Relaxed crystal structures

Sc17TiB36 (R-3m), relaxed in r2SCAN:
{"group": "R-3m", "cell": {"a": 9.406, "c": 21.055}, "sites": [["Sc", "3a", 0, 0, 0], ["Sc", "6c", 0, 0, 0.1668], ["Sc", "6c", 0, 0, 0.3334], ["Sc", "18f", 0.3336, 0, 0], ["Sc", "18g", 0.3321, 0, 0.5], ["Ti", "3b", 0, 0, 0.5], ["B", "18h", 0.11, 0.89, 0.4179], ["B", "18h", 0.11, 0.89, 0.5821], ["B", "18h", 0.1112, 0.8888, 0.0836], ["B", "18h", 0.1112, 0.8888, 0.2497], ["B", "18h", 0.1112, 0.8888, 0.7501], ["B", "18h", 0.1112, 0.8888, 0.9166]]}

Sc17SnB36 (R-3m), relaxed in r2SCAN:
{"group": "R-3m", "cell": {"a": 9.411, "c": 21.272}, "sites": [["Sc", "3a", 0, 0, 0], ["Sc", "6c", 0, 0, 0.1666], ["Sc", "6c", 0, 0, 0.332], ["Sc", "18f", 0.3325, 0, 0], ["Sc", "18g", 0.3328, 0, 0.5], ["Sn", "3b", 0, 0, 0.5], ["B", "18h", 0.1113, 0.8887, 0.0834], ["B", "18h", 0.1114, 0.8886, 0.2497], ["B", "18h", 0.1115, 0.8885, 0.7507], ["B", "18h", 0.1113, 0.8887, 0.9157], ["B", "18h", 0.1123, 0.8877, 0.4137], ["B", "18h", 0.1125, 0.8875, 0.587]]}

CaSc17B36 (R-3m), relaxed in r2SCAN:
{"group": "R-3m", "cell": {"a": 9.448, "c": 21.292}, "sites": [["Ca", "3a", 0, 0, 0], ["Sc", "3b", 0, 0, 0.5], ["Sc", "6c", 0, 0, 0.1667], ["Sc", "6c", 0, 0, 0.3334], ["Sc", "18f", 0.3345, 0, 0], ["Sc", "18g", 0.3329, 0, 0.5], ["B", "18h", 0.1111, 0.8889, 0.2502], ["B", "18h", 0.111, 0.889, 0.4165], ["B", "18h", 0.1111, 0.8889, 0.5831], ["B", "18h", 0.1111, 0.8889, 0.7501], ["B", "18h", 0.1124, 0.8876, 0.0857], ["B", "18h", 0.1124, 0.8876, 0.9143]]}

Sc17B36Te (R-3m), relaxed in r2SCAN:
{"group": "R-3m", "cell": {"a": 9.41, "c": 21.403}, "sites": [["Sc", "3a", 0, 0, 0], ["Sc", "6c", 0, 0, 0.1668], ["Sc", "6c", 0, 0, 0.333], ["Sc", "18f", 0.3319, 0, 0], ["Sc", "18g", 0.3319, 0, 0.5], ["B", "18h", 0.1111, 0.8889, 0.0834], ["B", "18h", 0.1112, 0.8888, 0.2495], ["B", "18h", 0.1113, 0.8887, 0.9157], ["B", "18h", 0.1115, 0.8885, 0.7511], ["B", "18h", 0.1129, 0.8871, 0.4117], ["B", "18h", 0.113, 0.887, 0.5888], ["Te", "3b", 0, 0, 0.5]]}

BaSc17B36 (R-3m), no spin, relaxed in r2SCAN:
{"group": "R-3m", "cell": {"a": 9.467, "c": 21.639}, "sites": [["Ba", "3a", 0, 0, 0], ["Sc", "3b", 0, 0, 0.5], ["Sc", "6c", 0, 0, 0.1671], ["Sc", "6c", 0, 0, 0.333], ["Sc", "18f", 0.3346, 0, 0], ["Sc", "18g", 0.3313, 0, 0.5], ["B", "18h", 0.1112, 0.8888, 0.2505], ["B", "18h", 0.1109, 0.8891, 0.4162], ["B", "18h", 0.1108, 0.8892, 0.5829], ["B", "18h", 0.1111, 0.8889, 0.7503], ["B", "18h", 0.1145, 0.8855, 0.0902], ["B", "18h", 0.1145, 0.8855, 0.9098]]}

Sc17B36Sb (R-3m), relaxed in r2SCAN:
{"group": "R-3m", "cell": {"a": 9.401, "c": 21.422}, "sites": [["Sc", "3a", 0, 0, 0], ["Sc", "6c", 0, 0, 0.1668], ["Sc", "6c", 0, 0, 0.3327], ["Sc", "18f", 0.3319, 0, 0], ["Sc", "18g", 0.3314, 0, 0.5], ["B", "18h", 0.1114, 0.8886, 0.0834], ["B", "18h", 0.1115, 0.8885, 0.2494], ["B", "18h", 0.1114, 0.8886, 0.9156], ["B", "18h", 0.1124, 0.8876, 0.4116], ["B", "18h", 0.1125, 0.8875, 0.5889], ["B", "18h", 0.1115, 0.8885, 0.7512], ["Sb", "3b", 0, 0, 0.5]]}

Sc17HfB36 (R-3m), relaxed in r2SCAN:
{"group": "R-3m", "cell": {"a": 9.427, "c": 21.13}, "sites": [["Sc", "3a", 0, 0, 0], ["Sc", "6c", 0, 0, 0.1668], ["Sc", "6c", 0, 0, 0.3334], ["Sc", "18f", 0.3333, 0, 0], ["Sc", "18g", 0.3334, 0, 0.5], ["Hf", "3b", 0, 0, 0.5], ["B", "18h", 0.111, 0.889, 0.0834], ["B", "18h", 0.111, 0.889, 0.2499], ["B", "18h", 0.111, 0.889, 0.4172], ["B", "18h", 0.111, 0.889, 0.5828], ["B", "18h", 0.1111, 0.8889, 0.7499], ["B", "18h", 0.1111, 0.8889, 0.9167]]}

SrSc17B36 (R-3m), relaxed in r2SCAN:
{"group": "R-3m", "cell": {"a": 9.47, "c": 21.441}, "sites": [["Sr", "3a", 0, 0, 0], ["Sc", "3b", 0, 0, 0.5], ["Sc", "6c", 0, 0, 0.1669], ["Sc", "6c", 0, 0, 0.3334], ["Sc", "18f", 0.3355, 0, 0], ["Sc", "18g", 0.3324, 0, 0.5], ["B", "18h", 0.111, 0.889, 0.2502], ["B", "18h", 0.1109, 0.8891, 0.4165], ["B", "18h", 0.1109, 0.8891, 0.583], ["B", "18h", 0.1109, 0.8891, 0.7503], ["B", "18h", 0.1135, 0.8865, 0.0876], ["B", "18h", 0.1135, 0.8865, 0.9124]]}

Sc17VB36 (R-3m), relaxed in r2SCAN:
{"group": "R-3m", "cell": {"a": 9.392, "c": 21.013}, "sites": [["Sc", "3a", 0, 0, 0], ["Sc", "6c", 0, 0, 0.1668], ["Sc", "6c", 0, 0, 0.3333], ["Sc", "18f", 0.3339, 0, 0], ["Sc", "18g", 0.3309, 0, 0.5], ["V", "3b", 0, 0, 0.5], ["B", "18h", 0.1094, 0.8906, 0.4181], ["B", "18h", 0.1094, 0.8906, 0.582], ["B", "18h", 0.1113, 0.8887, 0.0838], ["B", "18h", 0.1113, 0.8887, 0.2494], ["B", "18h", 0.1113, 0.8887, 0.7502], ["B", "18h", 0.1113, 0.8887, 0.9165]]}
